Relaxed structures from a DFT study of OH adsorbed on amorphous SiO2 with 2.1 OSiMe3 and 2.1 OH per nm²

They can include metastable forms and reference structures, such as a clean host or a free molecule. Learned potentials proposed many of the starting structures, and made any amorphous part.

A slab (C9H37O61Si32, net moment 1 μB), relaxed in r2SCAN+rVV10 with the first 34 atoms held:
139
Lattice="12.0481 0 0 -0.1842 12.0409 0 0 0 31" pbc="T T F"
H 6.495 8.504 5
H 1.397 2.37 5.221
H 5.891 4.253 5.189
H 11.44 11.547 5.236
O 0.269 11.591 5.618
O 0.771 2.226 5.933
O 8.161 3.645 6.092
H 10.633 4.226 6.212
Si 6.606 3.958 6.436
Si 6.571 8.685 6.449
Si 0.771 0.764 6.654
O 7.192 10.182 6.744
H 2.94 4.14 6.884
Si 9.444 3.98 7.027
O 5.941 2.668 7.147
O 7.549 7.546 7.092
O 5.076 8.57 7.086
O 2.237 0.405 7.21
O 6.488 5.182 7.481
O 9.145 0.083 7.704
O 11.695 0.874 7.784
O 9.067 5.368 7.81
O 3.884 10.753 7.875
O 9.703 2.679 7.951
Si 7.654 6.183 7.968
Si 7.948 10.878 8
Si 3.326 0.06 8.346
Si 10.2 1.178 8.301
Si 4.285 9.267 8.312
O 8.806 9.659 8.647
O 2.967 8.441 8.835
O 6.863 11.426 9.101
O 5.329 9.28 9.562
O 2.308 11.819 9.685
Si 3.002 4.296 8.333
O 2.993 5.891 8.478
O 4.472 1.167 8.666
Si 5.366 2.522 8.67
O 4.372 3.747 8.986
O 1.794 3.594 9.162
O 7.336 6.432 9.537
Si 2.842 7.026 9.585
O 6.531 2.672 9.804
O 10.397 1.11 9.899
Si 9.209 9.488 10.21
O 1.405 6.8 10.31
O 10.708 10.003 10.446
O 11.751 3.272 10.624
O 4.128 7.037 10.591
Si 1.315 3.315 10.687
O 9.02 7.978 10.727
Si 7.137 11.52 10.702
O 9.078 3.204 10.774
O 8.024 0.893 10.887
Si 10.466 2.351 10.946
Si 4.971 8.403 10.91
Si 7.645 2.447 10.971
Si 7.675 7.098 10.963
Si 2.024 0.293 11.139
O 8.194 10.376 11.102
O 1.99 1.925 11.226
O 0.346 11.808 11.367
O 6.417 8.001 11.486
O 1.728 4.579 11.653
Si 1.18 6.116 11.771
Si 11.456 10.569 11.76
O 5.928 11.428 11.781
O 4 9.28 11.853
O 7.965 6.068 12.165
O 0.299 9.319 12.273
O 2.782 11.642 12.272
O 10.691 1.785 12.438
O 11.721 6.122 12.384
O 7.163 2.714 12.486
O 1.971 7.16 12.753
O 10.384 11.157 12.834
Si 3.391 10.293 12.955
H 3.824 3.783 13.24
Si 1.176 8.472 13.341
Si 10.184 0.607 13.43
Si 5.989 11.311 13.431
O 8.584 0.739 13.544
H 3.839 2.016 13.472
H 8.023 10.455 13.593
Si 8.202 6.434 13.745
Si 7.364 1.897 13.914
C 3.643 2.976 13.949
Si 11.268 6.538 13.912
O 9.722 6.966 13.916
O 2.293 9.511 13.871
O 7.129 10.236 13.886
O 4.584 10.706 13.944
O 6.235 0.721 14.122
H 7.101 8.426 14.085
H 2.604 3.014 14.289
O 7.142 7.486 14.331
O 0.106 7.845 14.388
H 7.166 4.641 14.55
O 8.039 5.074 14.616
O 6.232 3.117 14.674
O 10.935 0.759 14.843
O 11.546 5.317 14.91
H 8.502 3.472 15.099
O 8.294 2.514 15.191
H 10.37 9.674 15.217
Si 4.764 3.139 15.461
H 4.749 5.611 15.568
H 1.103 11.017 15.654
H 8.917 10.442 15.88
H 0.365 2.7 15.97
C 9.987 10.281 16.041
H 4.474 0.773 16.122
H 1.797 3.702 16.227
Si 10.905 11.892 16.227
C 4.636 4.797 16.288
H 1.41 0.493 16.547
Si 11.79 5.016 16.525
C 0.677 11.592 16.48
C 4.54 1.727 16.645
C 0.794 3.485 16.597
H 3.68 4.928 16.8
H 1.563 6.682 16.771
H 9.662 3.834 17.007
H 5.426 4.906 17.037
H 10.086 9.688 16.955
H 3.626 1.877 17.225
H 9.466 5.583 17.158
H 5.38 1.682 17.342
C 0.626 6.466 17.29
H 0.018 7.372 17.252
H 9.308 1.06 17.424
C 10.146 4.75 17.351
H 0.863 11.03 17.399
C 10.353 0.82 17.635
H 0.891 3.1 17.616
H 10.881 1.76 17.805
H 0.861 6.263 18.338
H 10.274 4.664 18.434
H 10.389 0.243 18.562

A slab (C9H37O61Si32, net moment 1 μB), relaxed in r2SCAN+rVV10 with the first 34 atoms held:
139
Lattice="12.0481 0 0 -0.1842 12.0409 0 0 0 31" pbc="T T F"
H 6.495 8.504 5
H 1.397 2.37 5.221
H 5.891 4.253 5.189
H 11.44 11.547 5.236
O 0.269 11.591 5.618
O 0.771 2.226 5.933
O 8.161 3.645 6.092
H 10.633 4.226 6.212
Si 6.606 3.958 6.436
Si 6.571 8.685 6.449
Si 0.771 0.764 6.654
O 7.192 10.182 6.744
H 2.94 4.14 6.884
Si 9.444 3.98 7.027
O 5.941 2.668 7.147
O 7.549 7.546 7.092
O 5.076 8.57 7.086
O 2.237 0.405 7.21
O 6.488 5.182 7.481
O 9.145 0.083 7.704
O 11.695 0.874 7.784
O 9.067 5.368 7.81
O 3.884 10.753 7.875
O 9.703 2.679 7.951
Si 7.654 6.183 7.968
Si 7.948 10.878 8
Si 3.326 0.06 8.346
Si 10.2 1.178 8.301
Si 4.285 9.267 8.312
O 8.806 9.659 8.647
O 2.967 8.441 8.835
O 6.863 11.426 9.101
O 5.329 9.28 9.562
O 2.308 11.819 9.685
Si 2.992 4.288 8.338
O 3.005 5.885 8.469
O 4.474 1.158 8.659
Si 5.357 2.514 8.659
O 4.361 3.73 8.994
O 1.773 3.601 9.17
O 7.329 6.431 9.535
Si 2.851 7.02 9.576
O 6.543 2.623 9.77
O 10.306 1.055 9.901
Si 9.215 9.486 10.212
O 1.41 6.789 10.287
O 10.703 10.012 10.481
O 11.729 3.169 10.64
O 4.139 7.03 10.578
Si 1.291 3.296 10.693
O 9.016 7.974 10.716
Si 7.104 11.475 10.708
O 9.046 3.141 10.8
Si 4.968 8.401 10.912
Si 10.427 2.267 10.982
Si 7.59 2.447 10.993
Si 7.674 7.094 10.964
Si 2.025 0.297 11.136
O 7.883 0.864 11.126
O 8.208 10.383 11.094
O 2.015 1.93 11.235
O 0.337 11.836 11.332
O 6.415 7.998 11.495
O 1.672 4.571 11.657
O 5.855 11.235 11.714
Si 1.164 6.123 11.75
Si 11.449 10.616 11.781
O 3.97 9.244 11.864
O 7.969 6.049 12.152
O 11.697 6.164 12.338
O 0.294 9.369 12.308
O 2.76 11.623 12.27
O 10.613 1.679 12.449
O 7.025 2.859 12.459
O 1.954 7.171 12.728
O 10.417 11.258 12.862
Si 3.369 10.278 12.954
Si 1.172 8.479 13.339
H 4.628 4.435 13.431
Si 5.965 11.251 13.357
H 4.093 2.753 13.476
Si 10.229 0.636 13.711
Si 8.26 6.383 13.732
Si 7.274 2.003 13.83
O 9.722 7.102 13.829
O 6.29 0.726 13.863
Si 11.238 6.575 13.863
O 2.293 9.499 13.895
O 7.122 10.263 13.903
O 4.563 10.713 13.937
O 8.779 1.451 14.008
C 4.204 3.66 14.076
H 7.062 8.281 14.072
H 7.991 10.635 14.147
H 11.915 1.839 14.426
H 3.201 3.985 14.364
O 7.141 7.361 14.367
O 0.117 7.836 14.39
O 8.409 5.05 14.603
O 11.406 1.101 14.771
H 7.714 4.395 14.78
O 11.48 5.324 14.835
O 9.371 11.463 14.89
O 6.816 2.957 15.057
Si 5.264 3.371 15.577
H 11.701 9.565 15.903
H 4.518 1.055 16.015
H 5.842 5.752 15.974
H 8.734 8.67 16.085
H 10.035 3.085 16.233
H 1.198 3.175 16.168
H 0.107 11.268 16.208
H 1.987 4.741 16.391
Si 9.719 10.905 16.413
Si 11.576 4.99 16.455
C 11.525 10.441 16.53
C 4.617 1.965 16.609
C 5.484 4.917 16.581
C 1.154 4.116 16.722
C 8.595 9.486 16.798
H 7.543 9.775 16.757
C 10.156 3.901 16.949
H 3.633 2.213 17.016
H 9.221 4.462 16.965
H 4.534 5.217 17.032
H 0.339 7.229 17.164
H 10.622 7.154 17.175
H 8.587 0.765 17.33
H 10.338 1.096 17.347
H 6.199 4.758 17.391
C 11.533 6.594 17.407
C 9.572 0.348 17.537
H 5.282 1.753 17.45
H 11.745 10.183 17.569
H 1.308 3.883 17.778
H 8.802 9.098 17.798
H 10.326 3.474 17.941
H 11.54 6.407 18.484
H 9.439 12.032 18.568

A slab (C9H37O61Si32, net moment 1 μB), relaxed in r2SCAN+rVV10 with the first 34 atoms held:
139
Lattice="12.0481 0 0 -0.1842 12.0409 0 0 0 31" pbc="T T F"
H 6.495 8.504 5
H 1.397 2.37 5.221
H 5.891 4.253 5.189
H 11.44 11.547 5.236
O 0.269 11.591 5.618
O 0.771 2.226 5.933
O 8.161 3.645 6.092
H 10.633 4.226 6.212
Si 6.606 3.958 6.436
Si 6.571 8.685 6.449
Si 0.771 0.764 6.654
O 7.192 10.182 6.744
H 2.94 4.14 6.884
Si 9.444 3.98 7.027
O 5.941 2.668 7.147
O 7.549 7.546 7.092
O 5.076 8.57 7.086
O 2.237 0.405 7.21
O 6.488 5.182 7.481
O 9.145 0.083 7.704
O 11.695 0.874 7.784
O 9.067 5.368 7.81
O 3.884 10.753 7.875
O 9.703 2.679 7.951
Si 7.654 6.183 7.968
Si 7.948 10.878 8
Si 3.326 0.06 8.346
Si 10.2 1.178 8.301
Si 4.285 9.267 8.312
O 8.806 9.659 8.647
O 2.967 8.441 8.835
O 6.863 11.426 9.101
O 5.329 9.28 9.562
O 2.308 11.819 9.685
Si 3.014 4.3 8.332
O 3.019 5.896 8.464
O 4.47 1.163 8.659
Si 5.364 2.513 8.666
O 4.382 3.744 8.989
O 1.801 3.614 9.163
O 7.307 6.444 9.523
Si 2.849 7.022 9.577
O 6.529 2.613 9.805
O 10.334 1.093 9.906
Si 9.204 9.479 10.21
O 1.405 6.792 10.282
O 10.684 10.026 10.473
O 11.727 3.261 10.554
O 4.133 7.033 10.584
Si 1.294 3.324 10.677
O 9.018 7.961 10.708
Si 7.103 11.467 10.712
O 9.035 3.165 10.784
Si 10.449 2.353 10.93
Si 4.968 8.4 10.915
Si 7.602 2.423 11.007
Si 7.677 7.083 10.95
Si 2.003 0.305 11.129
O 7.934 0.847 11.083
O 8.18 10.35 11.085
O 1.978 1.939 11.216
O 0.309 11.855 11.338
O 6.407 7.959 11.519
O 1.666 4.587 11.659
Si 1.145 6.134 11.749
O 5.855 11.26 11.722
Si 11.413 10.634 11.778
O 3.976 9.249 11.866
O 8 5.985 12.081
O 11.673 6.182 12.329
O 0.267 9.395 12.298
O 2.737 11.624 12.259
O 10.717 1.838 12.428
O 7.105 2.768 12.516
O 1.922 7.19 12.729
Si 3.355 10.287 12.948
O 10.358 11.262 12.854
Si 1.139 8.502 13.33
Si 5.955 11.216 13.371
Si 10.303 0.712 13.506
Si 8.311 6.18 13.669
Si 7.353 1.841 13.847
H 4.257 3.332 13.766
H 5.245 4.796 13.833
O 9.685 7.057 13.844
O 7.152 10.235 13.755
O 6.235 0.689 13.907
O 8.777 1.076 13.926
Si 11.235 6.588 13.866
H 6.69 7.708 13.855
O 2.269 9.51 13.88
O 4.533 10.71 13.946
C 4.65 4.103 14.433
O 8.632 4.816 14.424
O 7.093 7 14.372
O 0.064 7.886 14.371
H 7.446 9.914 14.639
H 7.985 4.151 14.72
O 11.229 0.822 14.814
H 3.801 4.668 14.826
O 11.541 5.369 14.843
O 7.102 2.797 15.131
H 8.817 8.458 15.301
H 10.83 9.777 15.279
H 1.517 11.198 15.615
H 0.605 2.773 15.745
Si 5.666 3.378 15.815
O 8.193 8.972 15.848
H 4.502 1.198 15.928
H 1.942 3.905 15.929
H 9.391 10.556 15.999
C 10.47 10.373 16.118
Si 11.32 12.037 16.225
H 1.805 0.735 16.403
C 0.998 3.576 16.371
Si 11.838 4.988 16.428
C 1.105 11.813 16.417
H 6.654 5.531 16.534
C 4.798 1.963 16.648
H 9.744 3.701 16.714
H 1.469 6.778 16.804
C 6.198 4.673 17.032
H 10.616 9.804 17.038
H 3.896 2.32 17.153
C 10.225 4.532 17.232
H 9.536 5.38 17.2
C 0.539 6.464 17.284
H 11.907 7.319 17.272
H 5.436 1.493 17.4
H 1.215 3.172 17.362
H 1.339 11.32 17.364
H 9.691 1.125 17.458
C 10.753 0.94 17.638
H 5.336 5.04 17.595
H 6.918 4.269 17.748
H 11.237 1.903 17.794
H 10.365 4.252 18.28
H 0.762 6.23 18.328
H 10.839 0.366 18.564

A slab (C9H37O61Si32, net moment 1 μB), relaxed in r2SCAN+rVV10 with the first 34 atoms held:
139
Lattice="12.0481 0 0 -0.1842 12.0409 0 0 0 31" pbc="T T F"
H 6.495 8.504 5
H 1.397 2.37 5.221
H 5.891 4.253 5.189
H 11.44 11.547 5.236
O 0.269 11.591 5.618
O 0.771 2.226 5.933
O 8.161 3.645 6.092
H 10.633 4.226 6.212
Si 6.606 3.958 6.436
Si 6.571 8.685 6.449
Si 0.771 0.764 6.654
O 7.192 10.182 6.744
H 2.94 4.14 6.884
Si 9.444 3.98 7.027
O 5.941 2.668 7.147
O 7.549 7.546 7.092
O 5.076 8.57 7.086
O 2.237 0.405 7.21
O 6.488 5.182 7.481
O 9.145 0.083 7.704
O 11.695 0.874 7.784
O 9.067 5.368 7.81
O 3.884 10.753 7.875
O 9.703 2.679 7.951
Si 7.654 6.183 7.968
Si 7.948 10.878 8
Si 3.326 0.06 8.346
Si 10.2 1.178 8.301
Si 4.285 9.267 8.312
O 8.806 9.659 8.647
O 2.967 8.441 8.835
O 6.863 11.426 9.101
O 5.329 9.28 9.562
O 2.308 11.819 9.685
Si 3.01 4.29 8.327
O 3.014 5.886 8.442
O 4.473 1.16 8.66
Si 5.36 2.513 8.662
O 4.376 3.74 8.992
O 1.794 3.587 9.147
O 7.328 6.428 9.535
Si 2.857 7.013 9.556
O 6.541 2.622 9.785
O 10.332 1.096 9.915
O 1.405 6.783 10.247
Si 9.202 9.477 10.213
O 10.682 10.023 10.501
O 11.735 3.249 10.592
O 4.146 7.01 10.558
Si 1.308 3.302 10.667
O 9.01 7.969 10.728
Si 7.092 11.482 10.7
O 9.036 3.165 10.823
Si 10.449 2.349 10.948
Si 4.966 8.384 10.902
Si 7.586 2.443 11.005
Si 7.667 7.081 10.967
Si 2.02 0.279 11.145
O 7.914 0.86 11.099
O 8.184 10.369 11.108
O 1.975 1.916 11.229
O 0.329 11.812 11.398
O 6.411 7.988 11.5
O 1.702 4.574 11.632
Si 1.17 6.121 11.709
O 5.836 11.253 11.693
O 3.954 9.226 11.837
Si 11.412 10.601 11.818
O 7.964 6.03 12.149
O 11.698 6.152 12.294
O 2.762 11.605 12.278
O 0.197 9.345 12.401
O 10.711 1.829 12.468
O 7.047 2.801 12.5
O 1.951 7.169 12.69
Si 3.361 10.241 12.945
O 10.32 11.253 12.878
H 7.933 10.239 13.237
Si 5.933 11.216 13.337
Si 1.16 8.444 13.356
Si 10.204 0.695 13.496
Si 8.27 6.342 13.728
Si 7.255 1.862 13.823
H 0.829 2.626 13.757
Si 11.243 6.543 13.823
O 9.732 7.062 13.823
O 7.165 10.271 13.827
O 6.156 0.693 13.866
O 8.686 1.087 13.889
O 2.283 9.467 13.886
O 4.568 10.624 13.937
H 4.518 4.171 14.021
H 2.164 3.719 14.109
H 7.031 8.202 14.163
O 7.146 7.275 14.413
O 0.152 7.738 14.416
C 1.377 3.118 14.565
H 7.78 4.287 14.638
O 8.452 4.981 14.562
O 11.445 5.247 14.763
H 5.408 5.472 14.824
O 11.014 0.8 14.934
H 10.524 9.581 14.881
C 4.801 4.579 14.996
O 7.024 2.792 15.121
H 1.372 11.416 15.097
H 1.855 2.348 15.178
H 3.887 4.908 15.501
H 4.19 1.408 15.562
H 11.03 2.088 15.556
Si 0.261 4.162 15.578
H 9.147 10.335 15.694
C 10.215 10.113 15.778
Si 5.699 3.321 16.027
O 11.097 3.011 16.06
C 0.981 11.47 16.114
Si 11.186 11.647 16.132
C 4.627 1.864 16.453
H 9.119 2.67 16.54
H 9.597 4.377 16.492
H 1.639 0.281 16.613
H 10.341 9.425 16.622
H 1.302 10.563 16.634
C 9.895 3.382 16.809
H 1.668 5.646 16.901
H 5.19 1.088 16.977
H 3.812 2.184 17.112
C 0.937 4.866 17.135
H 7.098 4.926 17.273
C 6.437 4.099 17.544
H 1.434 4.101 17.739
H 0.151 5.331 17.737
C 10.81 0.302 17.763
H 9.739 0.517 17.782
H 10.129 3.331 17.87
H 11.36 1.197 18.063
H 7.003 3.375 18.136
H 5.652 4.505 18.188
H 10.814 11.582 18.528

A slab (C9H37O61Si32, net moment 1 μB), relaxed in r2SCAN+rVV10 with the first 34 atoms held:
139
Lattice="12.0481 0 0 -0.1842 12.0409 0 0 0 31" pbc="T T F"
H 6.495 8.504 5
H 1.397 2.37 5.221
H 5.891 4.253 5.189
H 11.44 11.547 5.236
O 0.269 11.591 5.618
O 0.771 2.226 5.933
O 8.161 3.645 6.092
H 10.633 4.226 6.212
Si 6.606 3.958 6.436
Si 6.571 8.685 6.449
Si 0.771 0.764 6.654
O 7.192 10.182 6.744
H 2.94 4.14 6.884
Si 9.444 3.98 7.027
O 5.941 2.668 7.147
O 7.549 7.546 7.092
O 5.076 8.57 7.086
O 2.237 0.405 7.21
O 6.488 5.182 7.481
O 9.145 0.083 7.704
O 11.695 0.874 7.784
O 9.067 5.368 7.81
O 3.884 10.753 7.875
O 9.703 2.679 7.951
Si 7.654 6.183 7.968
Si 7.948 10.878 8
Si 3.326 0.06 8.346
Si 10.2 1.178 8.301
Si 4.285 9.267 8.312
O 8.806 9.659 8.647
O 2.967 8.441 8.835
O 6.863 11.426 9.101
O 5.329 9.28 9.562
O 2.308 11.819 9.685
Si 3.019 4.299 8.331
O 3.032 5.895 8.449
O 4.473 1.161 8.66
Si 5.365 2.512 8.665
O 4.387 3.744 8.991
O 1.81 3.608 9.162
O 7.324 6.43 9.534
Si 2.853 7.017 9.568
O 6.54 2.611 9.795
O 10.341 1.093 9.907
Si 9.206 9.474 10.21
O 1.407 6.771 10.258
O 10.685 10.024 10.47
O 11.742 3.258 10.561
O 4.136 7.024 10.575
Si 1.309 3.32 10.681
O 9.007 7.965 10.722
Si 7.106 11.479 10.699
O 9.048 3.167 10.784
Si 10.462 2.353 10.933
Si 4.958 8.398 10.911
Si 7.612 2.432 10.998
Si 7.661 7.085 10.967
Si 2.02 0.294 11.143
O 7.942 0.852 11.078
O 8.181 10.356 11.101
O 1.981 1.929 11.22
O 0.331 11.826 11.38
O 6.406 7.992 11.498
O 1.693 4.583 11.654
Si 1.164 6.132 11.738
O 5.853 11.272 11.698
O 3.952 9.263 11.827
Si 11.408 10.615 11.79
O 7.951 6.031 12.148
O 11.699 6.164 12.325
O 0.218 9.366 12.341
O 2.78 11.636 12.268
O 10.724 1.834 12.433
O 7.108 2.781 12.501
O 1.941 7.208 12.689
O 10.3 11.255 12.819
Si 3.366 10.271 12.947
Si 1.152 8.487 13.343
H 8.006 10.34 13.35
Si 5.955 11.23 13.342
Si 10.291 0.706 13.501
H 4.226 3.404 13.724
Si 8.299 6.345 13.72
Si 7.339 1.856 13.835
H 5.298 4.801 13.761
O 9.732 7.104 13.791
O 7.17 10.257 13.829
O 6.221 0.698 13.879
O 8.754 1.066 13.897
Si 11.251 6.573 13.86
O 2.256 9.535 13.869
O 4.582 10.649 13.932
H 7.176 8.269 14.157
C 4.664 4.16 14.382
O 7.167 7.322 14.375
O 0.121 7.829 14.397
O 8.481 5.014 14.573
H 5.314 7.207 14.603
O 4.341 7.349 14.645
H 7.877 4.268 14.71
O 11.195 0.753 14.818
H 3.854 4.785 14.768
O 11.488 5.325 14.821
O 7.082 2.813 15.11
H 10.55 9.679 15.203
H 0.491 2.635 15.647
H 1.889 3.709 15.709
H 1.31 10.957 15.725
H 4.421 1.244 15.83
Si 5.636 3.401 15.778
H 9.099 10.513 15.781
C 10.152 10.31 16
C 0.966 3.43 16.224
Si 11.118 11.888 16.221
Si 11.89 4.904 16.373
C 0.872 11.561 16.522
H 1.619 0.454 16.584
C 4.735 1.983 16.569
H 6.659 5.518 16.559
H 1.651 6.579 16.643
H 9.755 3.725 16.773
H 10.182 9.725 16.923
C 6.152 4.671 17.027
H 3.841 2.347 17.083
H 1.238 3.029 17.204
C 0.74 6.318 17.188
H 0.119 7.216 17.238
H 5.362 1.478 17.308
C 10.311 4.518 17.276
H 9.666 5.4 17.301
H 9.517 1.115 17.369
H 1.017 11.019 17.46
C 10.551 0.845 17.599
H 5.274 5.059 17.55
H 11.104 1.767 17.78
H 6.828 4.242 17.77
H 1.024 6.049 18.209
H 10.499 4.207 18.307
H 10.545 0.269 18.528

A slab (C9H36O60Si32), relaxed in r2SCAN+rVV10 with the first 34 atoms held:
137
Lattice="12.0481 0 0 -0.1842 12.0409 0 0 0 31" pbc="T T F"
H 6.495 8.504 5
H 1.397 2.37 5.221
H 5.891 4.253 5.189
H 11.44 11.547 5.236
O 0.269 11.591 5.618
O 0.771 2.226 5.933
O 8.161 3.645 6.092
H 10.633 4.226 6.212
Si 6.606 3.958 6.436
Si 6.571 8.685 6.449
Si 0.771 0.764 6.654
O 7.192 10.182 6.744
H 2.94 4.14 6.884
Si 9.444 3.98 7.027
O 5.941 2.668 7.147
O 7.549 7.546 7.092
O 5.076 8.57 7.086
O 2.237 0.405 7.21
O 6.488 5.182 7.481
O 9.145 0.083 7.704
O 11.695 0.874 7.784
O 9.067 5.368 7.81
O 3.884 10.753 7.875
O 9.703 2.679 7.951
Si 7.654 6.183 7.968
Si 7.948 10.878 8
Si 3.326 0.06 8.346
Si 10.2 1.178 8.301
Si 4.285 9.267 8.312
O 8.806 9.659 8.647
O 2.967 8.441 8.835
O 6.863 11.426 9.101
O 5.329 9.28 9.562
O 2.308 11.819 9.685
Si 3.017 4.297 8.331
O 3.029 5.894 8.451
O 4.473 1.161 8.66
Si 5.365 2.512 8.666
O 4.385 3.742 8.991
O 1.806 3.608 9.163
O 7.319 6.438 9.529
Si 2.858 7.017 9.568
O 6.538 2.611 9.797
O 10.338 1.093 9.907
Si 9.203 9.471 10.21
O 1.416 6.779 10.268
O 10.683 10.021 10.468
O 11.738 3.254 10.565
O 4.144 7.023 10.572
Si 1.306 3.319 10.681
O 9.011 7.963 10.721
Si 7.103 11.477 10.701
O 9.043 3.164 10.791
Si 10.457 2.35 10.936
Si 4.969 8.394 10.91
Si 7.607 2.429 11.004
Si 7.668 7.077 10.966
Si 2.011 0.295 11.138
O 7.938 0.849 11.079
O 8.178 10.352 11.103
O 1.983 1.929 11.22
O 0.318 11.839 11.363
O 6.413 7.985 11.505
O 1.691 4.581 11.655
Si 1.166 6.129 11.74
O 5.848 11.268 11.698
O 3.964 9.245 11.846
Si 11.409 10.62 11.78
O 7.967 6.004 12.121
O 11.696 6.175 12.31
O 0.247 9.382 12.319
O 2.758 11.62 12.264
O 10.72 1.826 12.434
O 7.095 2.772 12.506
O 1.942 7.195 12.709
O 10.308 11.247 12.82
Si 3.36 10.269 12.944
Si 1.144 8.487 13.335
H 7.962 10.251 13.329
Si 5.949 11.224 13.344
Si 10.285 0.697 13.5
Si 8.31 6.239 13.709
Si 7.334 1.846 13.838
H 4.287 3.482 13.769
O 9.717 7.057 13.797
O 7.141 10.238 13.837
O 6.212 0.692 13.881
O 8.747 1.053 13.891
H 5.283 4.934 13.943
Si 11.247 6.566 13.85
O 2.272 9.505 13.876
O 4.565 10.659 13.934
H 6.987 8.001 14.217
O 8.602 4.854 14.447
O 7.135 7.075 14.445
O 0.094 7.847 14.379
C 4.679 4.205 14.489
H 7.952 4.19 14.726
O 11.188 0.748 14.82
O 11.546 5.325 14.802
H 3.829 4.747 14.912
O 7.087 2.786 15.127
H 10.533 9.675 15.219
H 0.485 2.614 15.641
H 1.903 3.658 15.704
H 1.292 10.947 15.723
Si 5.669 3.385 15.835
H 9.082 10.518 15.778
H 4.41 1.254 15.851
C 10.132 10.314 16.008
C 0.973 3.402 16.218
Si 11.105 11.887 16.224
Si 11.921 4.893 16.356
C 0.859 11.551 16.523
H 1.611 0.441 16.584
C 4.751 1.965 16.605
H 6.741 5.464 16.627
H 1.703 6.543 16.64
H 9.775 3.737 16.749
H 10.152 9.734 16.936
H 3.873 2.333 17.143
C 6.248 4.612 17.1
H 1.234 2.998 17.2
C 10.331 4.532 17.249
C 0.784 6.297 17.178
H 0.176 7.204 17.217
H 5.378 1.426 17.319
H 9.692 5.419 17.257
H 9.514 1.131 17.364
H 1.004 11.007 17.459
C 10.546 0.854 17.599
H 5.4 4.997 17.672
H 11.105 1.774 17.776
H 6.949 4.156 17.803
H 1.056 6.031 18.203
H 10.507 4.232 18.285
H 10.534 0.283 18.53
